Relaxed structures from a DFT study of the aqueous cleavage of the Ge-Sn bond of GeH3-SnH3 (a cluster model of GeSn) by water; 3 further explicit waters

They can include metastable forms and fragments. Learned potentials proposed many of the starting structures.

The reactants' complex (1 Ge, 14 H, 4 O and 1 Sn atoms, singlet), relaxed in B3LYP-D4 in a continuum of water:
20
pbc="F F F"
Ge -0.708 -2.173 -0.68
Sn -1.927 -0.963 1.292
O 2.627 0.12 -0.377
O 1.285 1.36 1.686
O 0.83 1.168 -2.182
O -0.476 2.455 -0.132
H -0.883 -1.398 -2.003
H -1.287 -3.589 -0.881
H 0.8 -2.314 -0.393
H -0.837 -0.604 2.572
H -3.177 -1.95 1.938
H -2.647 0.513 0.785
H 2.476 -0.837 -0.343
H 2.019 0.443 -1.089
H 0.777 0.689 2.169
H 1.805 0.852 1.015
H -1.336 2.034 0.029
H 0.287 1.646 -1.505
H 0.109 2.102 0.585
H 0.261 0.444 -2.487

The products' complex (1 Ge, 14 H, 4 O and 1 Sn atoms, singlet), relaxed in B3LYP-D4 in a continuum of water:
20
pbc="F F F"
Ge -2.236 -1.181 1.131
Sn 1.016 1.908 1.253
O 1.412 -1.82 -0.068
O 1.761 0.035 -2.077
O -0.96 0.455 -2.161
O -1.277 -1.604 -0.364
H -1.233 -0.851 2.248
H -3.131 0.019 0.786
H -3.045 -2.447 1.453
H 1.537 0.45 1.984
H 2.129 2.364 0.033
H 0.951 3.139 2.444
H 0.42 -1.795 -0.11
H 1.632 -1.352 0.753
H 2.184 0.813 -1.68
H 1.726 -0.631 -1.345
H -1.135 1.269 -1.664
H 0.028 0.385 -2.18
H -1.241 -0.848 -1.003
H -0.535 1.693 0.568

An intermediate (1 Ge, 14 H, 4 O and 1 Sn atoms, singlet), relaxed in B3LYP-D4 in a continuum of water:
20
pbc="F F F"
Ge -1.252 -0.488 2.715
Sn 0.296 -2.477 -1.862
O 1.061 1.454 -1.81
O -0.504 0.822 1.572
O -1.481 1.027 -0.765
O 1.817 0.368 0.637
H -0.362 -0.378 3.95
H -2.679 0.027 2.891
H -1.133 -1.807 1.952
H 0.963 -1.019 -2.721
H -1.168 -1.532 -1.35
H 1.167 -2.006 -0.34
H 1.072 0.57 -2.249
H 1.455 2.07 -2.448
H -1.483 0.078 -1.032
H 1.732 0.896 -0.19
H -0.677 1.375 -1.216
H 0.479 0.642 1.287
H 1.688 -0.556 0.317
H -0.99 0.935 0.66
